Relaxed structures from a DFT study of these cases:
- a Ga dangling bond (backed by three N) with Si in place of the Ga near the interface of SiO2 on the polar faces of GaN
- a Ga dangling bond (backed by three N) near the interface of SiO2 on the polar faces of GaN

They can include metastable forms and reference structures, such as a clean host or a free molecule. Learned potentials proposed many of the starting structures, and made any amorphous part.

A periodic cell (Ga78H5N75O73Si34, charge +1, net moment 1 μB), relaxed in r2SCAN:
265
Lattice="11.4786 0 0 -0.4415 11.4701 0 0.483 -0.349 25.1699" pbc="T T T"
N 2.3 8.857 0.444
N 8.456 7.21 0.515
N 4.591 11.123 0.612
N 9.377 4.191 0.711
N 3.218 5.742 0.728
N 0.114 6.49 0.726
N 5.407 8.019 0.696
N 6.245 4.889 0.755
N 10.706 9.572 0.834
N 1.884 0.47 0.855
N 10.31 1.197 0.917
N 7.193 1.934 0.907
N 1.005 3.477 0.858
N 7.719 10.362 0.852
N 4.106 2.732 0.975
Ga 4.069 9.357 1.218
Ga 3.715 0.891 1.35
Ga 8.01 5.441 1.27
Ga 1.876 7.072 1.267
Ga 10.248 7.744 1.255
Ga 7.195 8.556 1.327
Ga 1.025 10.098 1.319
Ga 6.755 0.121 1.387
Ga 8.973 2.44 1.442
Ga 2.758 4.005 1.441
Ga 11.118 4.748 1.365
Ga 4.994 6.211 1.376
Ga 0.56 1.712 1.505
Ga 5.876 3.195 1.531
Ga 9.451 10.897 1.499
N 4.088 9.326 3.228
N 3.674 0.898 3.34
N 11.142 4.73 3.33
N 8.056 5.503 3.268
N 4.983 6.263 3.323
N 1.893 7.054 3.26
N 10.246 7.784 3.253
N 7.187 8.543 3.287
N 1.016 10.079 3.289
N 6.749 0.128 3.354
N 0.579 1.686 3.431
N 8.948 2.446 3.401
N 5.864 3.198 3.449
N 2.761 3.984 3.38
N 9.414 10.852 3.428
Ga 3.213 5.777 3.946
Ga 0.113 6.53 3.901
Ga 8.503 7.268 3.94
Ga 5.41 8.058 3.921
Ga 2.345 8.826 3.927
Ga 10.738 9.547 3.948
Ga 1.908 0.385 3.966
Ga 10.284 1.177 4.028
Ga 7.187 1.906 4.013
Ga 4.079 2.686 4.003
Ga 0.994 3.482 4.002
Ga 9.372 4.248 3.968
Ga 6.313 5.004 3.982
Ga 7.631 10.322 3.972
Ga 4.54 11.088 3.96
N 1.892 0.387 5.929
N 0.993 3.468 5.944
N 9.371 4.249 5.93
N 6.303 5.006 5.938
N 3.227 5.766 5.902
N 0.121 6.525 5.887
N 8.505 7.281 5.915
N 5.424 8.054 5.905
N 2.348 8.836 5.901
N 10.744 9.559 5.913
N 7.632 10.327 5.937
N 4.543 11.095 5.935
N 10.283 1.167 5.983
N 7.172 1.919 5.957
N 4.074 2.697 5.963
Ga 8.936 2.455 6.542
Ga 11.146 4.737 6.538
Ga 1.901 7.042 6.482
Ga 10.269 7.793 6.54
Ga 9.411 10.823 6.547
Ga 6.753 0.132 6.572
Ga 3.649 0.897 6.558
Ga 0.591 1.676 6.568
Ga 5.856 3.219 6.556
Ga 2.748 3.996 6.553
Ga 8.052 5.513 6.594
Ga 4.984 6.276 6.565
Ga 7.187 8.551 6.571
Ga 4.113 9.316 6.566
Ga 1.011 10.088 6.57
N 1.926 7.048 8.422
N 6.761 0.137 8.539
N 3.642 0.905 8.52
N 0.606 1.67 8.535
N 8.92 2.456 8.478
N 5.842 3.228 8.512
N 2.717 4.014 8.51
N 11.146 4.726 8.505
N 4.986 6.273 8.547
N 10.272 7.792 8.516
N 7.199 8.555 8.547
N 9.433 10.81 8.505
N 8.032 5.509 8.569
N 4.127 9.314 8.561
N 1.015 10.094 8.567
Ga 10.266 1.173 9.021
Ga 0.168 6.525 8.995
Ga 7.162 1.947 9.137
Ga 4.051 2.729 9.069
Ga 9.371 4.22 9.134
Ga 3.212 5.777 9.134
Ga 2.336 8.798 9.098
Ga 4.543 11.134 9.132
Ga 1.908 0.401 9.232
Ga 0.977 3.454 9.192
Ga 6.264 4.981 9.237
Ga 8.514 7.283 9.203
Ga 5.465 8.027 9.208
Ga 10.742 9.547 9.209
Ga 7.672 10.342 9.173
N 10.231 1.187 10.9
N 0.356 6.568 10.91
N 3.973 2.784 10.959
N 7.117 1.958 11.092
N 9.375 4.222 11.078
N 3.143 5.865 11.111
N 2.354 8.687 11.102
N 7.736 10.366 11.124
N 4.508 11.136 11.122
N 0.906 3.429 11.233
N 8.539 7.268 11.183
N 5.487 8.047 11.239
N 1.932 0.391 11.297
N 6.196 4.964 11.258
N 10.788 9.486 11.259
Ga 4.128 9.326 11.499
Ga 11.125 4.837 11.634
Si 1.917 7.02 11.617
Ga 6.792 0.156 11.715
Ga 0.427 1.557 11.729
Ga 8.921 2.42 11.674
Ga 5.715 3.121 11.742
Ga 10.367 7.611 11.711
Ga 9.526 10.913 11.689
Ga 3.744 1.057 11.761
Ga 2.705 4.003 11.81
Ga 8.014 5.454 11.765
Ga 7.285 8.618 11.897
Ga 1.071 10.033 11.931
Ga 4.924 6.283 11.979
O 10.664 6.073 13.051
O 10.969 0.333 13.191
O 4.869 2.022 13.201
H 2.791 4.042 13.327
O 8.927 1.977 13.43
O 6.19 11.274 13.447
O 8.209 5.309 13.547
O 7.405 8.912 13.691
O 1.449 9.738 13.657
O 4.81 6.311 13.79
Si 9.624 5.583 14.241
Si 9.817 0.922 14.26
Si 7.071 10.334 14.412
O 8.502 11.1 14.727
Si 4.957 2.405 14.811
O 6.061 3.615 14.847
O 3.121 8.015 14.78
O 10.175 4.239 14.916
Si 2.383 9.45 14.93
O 3.556 10.583 14.946
Si 3.913 6.638 15.101
O 3.507 2.9 15.322
O 2.793 5.461 15.297
O 9.641 6.823 15.272
O 10.562 1.672 15.476
O 5.418 1.169 15.729
O 0.983 3.465 15.672
O 6.105 10.221 15.72
Si 10.891 3.199 15.93
Si 2.486 4.001 15.933
O 7.366 5.85 15.993
Si 4.731 11.049 15.979
Si 6.773 4.321 16.134
O 1.556 9.493 16.299
Si 8.518 6.945 16.424
O 4.752 6.796 16.514
O 8.198 8.526 16.629
O 7.901 3.308 16.677
O 10.524 9.851 16.841
O 5.604 4.455 17.254
O 10.339 3.374 17.456
O 2.614 4.107 17.512
Si 0.51 9.557 17.509
Si 9.04 9.644 17.473
O 4.212 10.781 17.482
O 8.14 10.977 17.652
Si 5.256 5.941 17.831
O 9.107 6.463 17.849
Si 8.807 3.211 18.031
O 0.522 8.135 18.303
O 0.94 10.763 18.52
O 6.593 6.437 18.651
O 8.563 1.821 18.796
Si 2.748 4.855 18.923
O 4.056 5.82 18.897
Si 4.882 -0.202 19.015
Si 8.02 0.31 18.964
Si 8.123 5.975 19.047
O 9.376 9.182 18.994
O 6.43 0.241 19.103
O 8.332 4.364 19.075
O 1.456 5.78 19.221
O 4.009 1.14 19.281
Si 0.988 7.281 19.605
Si 1.21 -0.155 20.046
O 2.931 3.642 19.95
O 4.038 10.024 20.001
O 2.264 8.036 20.247
O 1.651 1.39 20.255
Si 3.135 2.081 20.283
Si 9.435 10.095 20.343
O 8.161 11.082 20.312
O 8.587 6.625 20.441
O 10.709 11.08 20.459
O 11.223 7.124 20.652
Si 2.877 9.365 20.941
O 1.697 10.465 21.054
Si 9.759 7.36 21.291
O 9.47 8.947 21.467
O 3.949 2.176 21.673
O 5.351 0.032 22.331
O 3.25 8.925 22.468
Si 4.833 1.47 22.807
O 9.649 6.747 22.813
O 5.732 8.958 23.415
O 4.919 4.466 23.516
O 1.122 7.647 23.513
O 6.048 2.232 23.576
O 9.775 2.226 23.63
O 8.363 4.416 23.644
O 11.06 4.591 23.55
O 2.325 5.037 23.572
O 1.122 1.191 23.738
O 6.97 6.56 23.66
O 7.791 -0.246 23.812
O 4.273 6.909 23.809
O 8.323 8.633 23.836
Si 2.292 8.7 23.777
O 9.917 10.649 23.834
Ga 5.604 10.699 23.779
Ga 0.762 5.898 23.928
Si 8.526 7.046 23.939
O 1.644 10.198 23.878
O 3.705 1.027 23.96
Ga 6.604 3.999 23.968
Ga 10.857 0.892 24.106
Si 9.791 3.767 24.053
Si 3.775 5.38 24.097
Si 5.733 7.557 24.092
Si 8.448 10.168 24.247
Si 2.313 0.278 24.26
H 1.499 3.075 25.004
H 11.133 9.345 24.987
H 7.648 1.554 25.05
H 4.669 2.408 25.129

A periodic cell (Ga78H5N75O73Si34, charge +2), relaxed in r2SCAN:
265
Lattice="11.4786 0 0 -0.4415 11.4701 0 0.483 -0.349 25.1699" pbc="T T T"
N 2.3 8.861 0.449
N 8.456 7.214 0.516
N 4.592 11.126 0.613
N 9.378 4.196 0.717
N 3.217 5.748 0.736
N 0.115 6.495 0.732
N 5.406 8.022 0.701
N 6.244 4.895 0.76
N 10.707 9.575 0.84
N 1.884 0.473 0.858
N 10.31 1.201 0.918
N 7.194 1.939 0.908
N 1.006 3.483 0.865
N 7.719 10.364 0.854
N 4.105 2.739 0.979
Ga 4.069 9.362 1.214
Ga 3.716 0.896 1.341
Ga 8.01 5.446 1.265
Ga 1.876 7.078 1.267
Ga 10.247 7.747 1.252
Ga 7.196 8.559 1.321
Ga 1.027 10.102 1.317
Ga 6.756 0.125 1.38
Ga 8.974 2.444 1.438
Ga 2.758 4.011 1.444
Ga 11.118 4.754 1.365
Ga 4.994 6.215 1.376
Ga 0.56 1.716 1.5
Ga 5.876 3.199 1.527
Ga 9.451 10.902 1.495
N 4.087 9.331 3.235
N 3.674 0.904 3.34
N 11.143 4.738 3.338
N 8.056 5.509 3.271
N 4.981 6.268 3.331
N 1.893 7.06 3.272
N 10.247 7.788 3.26
N 7.187 8.548 3.288
N 1.017 10.083 3.296
N 6.749 0.133 3.354
N 0.578 1.692 3.432
N 8.948 2.451 3.403
N 2.761 3.991 3.389
N 9.414 10.858 3.43
N 5.864 3.202 3.451
Ga 3.212 5.784 3.946
Ga 0.113 6.536 3.9
Ga 8.501 7.273 3.934
Ga 5.412 8.064 3.911
Ga 2.345 8.831 3.927
Ga 10.736 9.553 3.941
Ga 1.909 0.393 3.957
Ga 10.284 1.183 4.021
Ga 7.188 1.911 4.007
Ga 4.081 2.689 3.996
Ga 0.993 3.487 3.996
Ga 9.37 4.252 3.962
Ga 6.314 5.007 3.974
Ga 7.631 10.328 3.965
Ga 4.541 11.096 3.95
N 1.892 0.397 5.929
N 0.991 3.473 5.946
N 9.371 4.255 5.933
N 6.306 5.01 5.939
N 3.226 5.773 5.922
N 0.123 6.532 5.908
N 8.503 7.287 5.917
N 5.427 8.061 5.906
N 2.347 8.841 5.923
N 10.741 9.567 5.915
N 7.631 10.333 5.938
N 4.544 11.104 5.934
N 10.283 1.174 5.984
N 7.172 1.925 5.957
N 4.076 2.702 5.964
Ga 8.935 2.46 6.536
Ga 2.748 3.991 6.538
Ga 11.143 4.737 6.529
Ga 4.995 6.283 6.549
Ga 1.901 7.048 6.483
Ga 10.262 7.805 6.529
Ga 4.123 9.328 6.549
Ga 9.407 10.833 6.54
Ga 6.754 0.14 6.565
Ga 3.65 0.903 6.551
Ga 0.588 1.681 6.562
Ga 5.857 3.223 6.55
Ga 8.053 5.518 6.589
Ga 7.189 8.56 6.566
Ga 1.002 10.104 6.553
N 6.762 0.145 8.539
N 3.64 0.908 8.521
N 0.604 1.68 8.538
N 8.919 2.462 8.477
N 5.842 3.234 8.513
N 2.715 4.007 8.509
N 11.145 4.727 8.511
N 5.001 6.281 8.546
N 1.925 7.056 8.48
N 10.265 7.806 8.519
N 7.197 8.563 8.549
N 9.431 10.818 8.506
N 8.035 5.516 8.571
N 4.139 9.327 8.561
N 1.004 10.115 8.567
Ga 10.263 1.181 9.018
Ga 0.127 6.524 8.957
Ga 2.349 8.858 9.029
Ga 7.162 1.953 9.135
Ga 4.058 2.726 9.069
Ga 9.366 4.221 9.133
Ga 3.249 5.748 9.07
Ga 4.548 11.149 9.131
Ga 1.905 0.421 9.234
Ga 0.974 3.457 9.194
Ga 6.275 4.98 9.235
Ga 8.506 7.291 9.202
Ga 5.469 8.036 9.208
Ga 10.733 9.561 9.209
Ga 7.67 10.351 9.171
N 10.229 1.196 10.899
N 0.352 6.587 10.922
N 3.968 2.794 10.96
N 7.113 1.965 11.093
N 9.377 4.228 11.079
N 3.149 5.877 11.124
N 2.358 8.705 11.112
N 7.733 10.372 11.124
N 4.502 11.145 11.122
N 0.905 3.439 11.243
Si 1.952 7.053 11.178
N 8.538 7.274 11.183
N 5.486 8.052 11.245
N 1.929 0.402 11.306
N 6.195 4.97 11.258
N 10.781 9.492 11.264
Ga 4.153 9.345 11.523
Ga 6.793 0.166 11.723
Ga 0.416 1.561 11.741
Ga 8.916 2.424 11.676
Ga 11.115 4.825 11.658
Ga 10.347 7.634 11.739
Ga 9.514 10.926 11.691
Ga 3.746 1.065 11.774
Ga 5.713 3.126 11.751
Ga 2.699 3.983 11.825
Ga 8.015 5.459 11.764
Ga 7.29 8.628 11.902
Ga 4.959 6.296 12
Ga 1.036 10.069 11.956
O 10.679 6.096 13.045
O 10.972 0.338 13.188
O 4.865 2.017 13.196
H 2.813 4.112 13.331
O 8.916 1.965 13.425
O 6.171 11.235 13.441
O 8.225 5.313 13.54
O 7.407 8.894 13.695
O 1.434 9.701 13.652
O 4.818 6.282 13.797
Si 9.635 5.586 14.243
Si 9.811 0.918 14.262
Si 7.067 10.317 14.418
O 3.099 7.978 14.705
O 8.499 11.089 14.707
Si 4.957 2.4 14.813
O 6.064 3.607 14.834
O 10.204 4.233 14.88
Si 2.381 9.421 14.924
O 3.559 10.546 14.933
Si 3.907 6.622 15.099
O 3.505 2.896 15.309
O 2.784 5.448 15.286
O 9.653 6.82 15.274
O 10.553 1.67 15.474
O 5.408 1.151 15.713
O 0.987 3.446 15.669
O 6.102 10.209 15.724
Si 10.892 3.196 15.925
Si 2.485 3.989 15.938
O 7.363 5.86 15.971
Si 4.722 11.033 15.978
Si 6.771 4.33 16.12
O 1.569 9.447 16.297
Si 8.517 6.949 16.419
O 4.732 6.809 16.509
O 8.207 8.531 16.612
O 7.901 3.321 16.662
O 10.54 9.839 16.83
O 5.593 4.469 17.228
O 10.332 3.387 17.441
O 2.617 4.106 17.512
Si 0.519 9.537 17.509
Si 9.054 9.643 17.464
O 4.191 10.773 17.475
O 8.162 10.982 17.632
Si 5.249 5.948 17.827
O 9.102 6.463 17.842
Si 8.799 3.217 18.022
O 0.522 8.12 18.305
O 0.957 10.748 18.509
O 6.589 6.442 18.635
O 8.554 1.823 18.775
Si 8.027 0.306 18.945
Si 2.748 4.85 18.928
O 4.053 5.821 18.893
Si 4.884 -0.213 19.011
Si 8.117 5.978 19.043
O 9.38 9.177 18.984
O 6.437 0.217 19.071
O 8.322 4.367 19.066
O 1.454 5.769 19.227
O 4.026 1.136 19.285
Si 0.988 7.271 19.611
O 2.941 3.636 19.947
Si 1.218 -0.162 20.035
O 4.042 10.014 19.997
O 1.659 1.382 20.24
O 2.265 8.027 20.25
Si 3.142 2.075 20.281
Si 9.439 10.094 20.332
O 8.168 11.084 20.295
O 8.582 6.627 20.435
O 10.716 11.074 20.441
O 11.221 7.119 20.656
Si 2.88 9.358 20.938
O 1.701 10.46 21.049
Si 9.755 7.36 21.288
O 9.466 8.949 21.46
O 3.945 2.175 21.678
O 5.352 0.037 22.328
O 3.25 8.924 22.469
Si 4.833 1.472 22.809
O 9.645 6.747 22.81
O 5.73 8.961 23.421
O 4.916 4.467 23.526
O 1.119 7.65 23.52
O 6.047 2.235 23.582
O 9.77 2.228 23.639
O 11.061 4.594 23.558
O 2.322 5.037 23.582
O 1.123 1.197 23.744
O 8.363 4.424 23.655
O 6.967 6.56 23.665
O 7.792 -0.242 23.817
O 4.27 6.912 23.816
O 8.322 8.635 23.838
Si 2.292 8.702 23.775
Ga 5.607 10.703 23.772
O 9.92 10.65 23.839
Ga 0.76 5.902 23.927
Si 8.524 7.047 23.936
O 1.645 10.2 23.882
O 3.709 1.027 23.966
Ga 6.603 4.001 23.965
Ga 10.857 0.895 24.102
Si 9.79 3.77 24.056
Si 3.773 5.383 24.101
Si 5.731 7.558 24.093
Si 8.45 10.169 24.246
Si 2.314 0.281 24.261
H 1.501 3.084 25.009
H 11.134 9.348 24.992
H 7.649 1.559 25.051
H 4.666 2.418 25.132

A periodic cell (Ga78H5N75O73Si34, charge +4), relaxed in r2SCAN:
265
Lattice="11.4786 0 0 -0.4415 11.4701 0 0.483 -0.349 25.1699" pbc="T T T"
N 2.301 8.859 0.436
N 8.456 7.219 0.516
N 4.592 11.126 0.614
N 9.378 4.199 0.709
N 6.248 4.903 0.75
N 3.223 5.746 0.727
N 0.114 6.495 0.716
N 5.405 8.025 0.69
N 10.705 9.574 0.837
N 1.886 0.472 0.852
N 10.311 1.199 0.909
N 7.194 1.942 0.896
N 1.006 3.483 0.861
N 7.718 10.367 0.852
N 4.101 2.734 0.959
Ga 4.065 9.359 1.216
Ga 3.712 0.894 1.348
Ga 8.017 5.454 1.271
Ga 1.872 7.078 1.261
Ga 10.248 7.747 1.25
Ga 7.196 8.562 1.321
Ga 1.024 10.101 1.317
Ga 6.759 0.128 1.385
Ga 8.977 2.448 1.432
Ga 2.756 4.011 1.443
Ga 11.119 4.758 1.361
Ga 4.994 6.224 1.379
Ga 0.559 1.716 1.497
Ga 5.874 3.203 1.514
Ga 9.45 10.904 1.495
N 4.089 9.329 3.229
N 3.677 0.902 3.336
N 11.147 4.737 3.331
N 8.06 5.507 3.267
N 4.986 6.267 3.325
N 1.897 7.057 3.262
N 10.25 7.786 3.255
N 7.19 8.546 3.285
N 1.021 10.081 3.29
N 6.751 0.133 3.35
N 0.582 1.69 3.427
N 8.952 2.45 3.394
N 5.868 3.202 3.434
N 2.767 3.989 3.382
N 9.416 10.857 3.426
Ga 0.121 6.533 3.91
Ga 8.509 7.271 3.945
Ga 5.418 8.061 3.925
Ga 2.349 8.826 3.935
Ga 1.913 0.388 3.968
Ga 10.29 1.178 4.031
Ga 7.193 1.908 4.012
Ga 4.087 2.685 4.006
Ga 0.999 3.482 4.004
Ga 9.379 4.248 3.972
Ga 6.319 5.002 3.984
Ga 3.217 5.78 3.956
Ga 10.742 9.549 3.95
Ga 7.637 10.322 3.976
Ga 4.545 11.089 3.961
N 1.895 0.395 5.929
N 0.996 3.472 5.945
N 9.376 4.254 5.93
N 6.309 5.008 5.936
N 3.23 5.771 5.918
N 0.127 6.531 5.902
N 8.507 7.285 5.916
N 5.43 8.059 5.905
N 2.349 8.839 5.917
N 10.744 9.566 5.913
N 7.633 10.332 5.936
N 4.546 11.102 5.931
N 10.287 1.173 5.982
N 7.175 1.924 5.952
N 4.08 2.7 5.962
Ga 11.147 4.739 6.545
Ga 1.903 7.049 6.498
Ga 10.266 7.804 6.545
Ga 6.754 0.141 6.579
Ga 3.651 0.903 6.568
Ga 0.591 1.682 6.579
Ga 8.936 2.462 6.551
Ga 5.859 3.224 6.567
Ga 2.751 3.993 6.556
Ga 8.055 5.518 6.603
Ga 4.996 6.283 6.567
Ga 7.189 8.559 6.581
Ga 4.123 9.326 6.566
Ga 1.005 10.103 6.572
Ga 9.408 10.833 6.556
N 6.764 0.143 8.54
N 3.643 0.907 8.525
N 0.608 1.679 8.542
N 8.922 2.46 8.481
N 5.845 3.231 8.517
N 2.719 4.006 8.515
N 11.15 4.727 8.515
N 1.929 7.054 8.474
N 10.271 7.803 8.521
N 9.435 10.816 8.509
N 8.039 5.513 8.572
N 5.003 6.278 8.551
N 7.2 8.56 8.552
N 4.141 9.324 8.559
N 1.009 10.111 8.572
Ga 10.268 1.178 9.034
Ga 0.136 6.524 8.978
Ga 4.061 2.723 9.086
Ga 9.372 4.218 9.149
Ga 3.249 5.748 9.091
Ga 2.354 8.852 9.052
Ga 4.55 11.145 9.147
Ga 7.166 1.949 9.152
Ga 0.978 3.454 9.215
Ga 8.512 7.288 9.216
Ga 5.471 8.035 9.225
Ga 10.737 9.558 9.227
Ga 7.674 10.348 9.185
Ga 1.909 0.418 9.254
Ga 6.278 4.977 9.252
N 10.232 1.195 10.908
N 0.36 6.587 10.935
N 3.971 2.792 10.972
N 7.115 1.962 11.101
N 9.381 4.225 11.088
N 3.153 5.875 11.134
N 2.367 8.704 11.119
N 7.737 10.369 11.13
N 4.505 11.144 11.127
Si 1.957 7.053 11.213
N 8.543 7.27 11.185
N 1.932 0.401 11.312
N 0.907 3.437 11.252
N 6.2 4.966 11.264
N 5.489 8.051 11.251
N 10.783 9.489 11.268
Ga 4.16 9.347 11.552
Ga 6.796 0.164 11.738
Ga 8.918 2.422 11.692
Ga 11.119 4.823 11.68
Ga 9.516 10.925 11.707
Ga 3.751 1.063 11.793
Ga 0.416 1.557 11.763
Ga 5.717 3.123 11.771
Ga 2.702 3.979 11.841
Ga 8.018 5.458 11.779
Ga 10.349 7.632 11.76
Ga 7.294 8.622 11.911
Ga 4.966 6.294 12.013
Ga 1.036 10.069 11.966
O 10.676 6.1 13.054
O 10.972 0.334 13.195
O 4.873 2.006 13.204
H 2.819 4.106 13.346
O 8.903 1.943 13.432
O 6.158 11.187 13.44
O 8.226 5.31 13.55
O 7.425 8.872 13.701
O 1.432 9.676 13.652
O 4.828 6.28 13.805
Si 9.805 0.907 14.276
Si 9.637 5.58 14.258
Si 7.07 10.29 14.428
O 3.094 7.961 14.716
O 8.496 11.074 14.71
Si 4.962 2.385 14.826
O 6.064 3.594 14.845
O 10.212 4.218 14.868
Si 2.377 9.405 14.928
O 3.557 10.53 14.932
Si 3.914 6.613 15.109
O 3.509 2.874 15.325
O 2.8 5.428 15.286
O 9.658 6.806 15.294
O 10.549 1.66 15.483
O 5.417 1.129 15.714
O 0.991 3.432 15.668
O 6.1 10.182 15.728
Si 10.895 3.188 15.927
Si 2.487 3.973 15.939
O 7.367 5.843 15.988
Si 4.723 11.012 15.974
Si 6.772 4.314 16.134
O 1.557 9.444 16.296
Si 8.517 6.936 16.434
O 4.737 6.801 16.519
O 8.195 8.518 16.616
O 7.902 3.303 16.673
O 10.52 9.834 16.832
O 5.593 4.457 17.242
O 10.337 3.39 17.442
O 2.608 4.113 17.515
Si 0.502 9.533 17.501
Si 9.035 9.632 17.466
O 4.195 10.756 17.477
O 8.138 10.968 17.638
Si 5.256 5.94 17.835
O 9.102 6.464 17.861
Si 8.809 3.21 18.028
O 0.512 8.12 18.307
O 0.938 10.739 18.508
O 6.59 6.431 18.655
O 8.577 1.814 18.784
Si 8.019 0.309 18.945
Si 2.743 4.864 18.924
O 4.053 5.823 18.9
Si 4.88 -0.196 18.996
O 9.366 9.168 18.989
O 6.424 0.253 19.078
O 8.329 4.356 19.076
Si 8.119 5.965 19.055
O 1.456 5.781 19.243
O 3.998 1.144 19.256
Si 0.981 7.281 19.613
O 2.926 3.643 19.946
Si 1.186 -0.162 20.022
O 4.044 10.056 20.025
O 1.614 1.391 20.204
Si 3.095 2.073 20.233
O 2.255 8.051 20.256
Si 9.414 10.085 20.333
O 8.143 11.076 20.301
O 8.584 6.606 20.458
O 10.694 11.063 20.454
O 11.225 7.133 20.67
Si 2.865 9.385 20.93
O 1.691 10.492 21.052
Si 9.753 7.363 21.286
O 9.441 8.946 21.47
O 3.872 2.133 21.657
O 5.467 0.097 22.316
O 3.246 8.97 22.476
Si 4.788 1.481 22.772
O 9.666 6.762 22.827
O 5.701 8.963 23.411
O 5.976 2.305 23.536
O 4.928 4.471 23.502
O 11.078 4.567 23.547
O 1.135 7.631 23.497
O 8.387 4.436 23.628
O 2.322 5.011 23.583
O 1.127 1.21 23.748
O 9.748 2.217 23.651
O 6.969 6.544 23.666
O 7.782 -0.234 23.827
O 4.287 6.887 23.783
O 8.275 8.635 23.841
Si 2.274 8.709 23.765
O 9.915 10.644 23.839
Ga 5.6 10.698 23.8
O 3.725 0.944 23.931
Ga 0.757 5.893 23.904
Si 8.531 7.051 23.933
O 1.587 10.187 23.891
Si 9.8 3.763 24.046
Ga 6.636 4.096 23.958
Ga 10.857 0.891 24.083
Si 3.762 5.376 24.1
Si 5.736 7.556 24.083
Si 8.444 10.169 24.241
Si 2.297 0.263 24.254
H 7.676 1.554 25.04
H 1.497 3.086 25.005
H 11.134 9.349 24.989
H 4.658 2.413 25.113
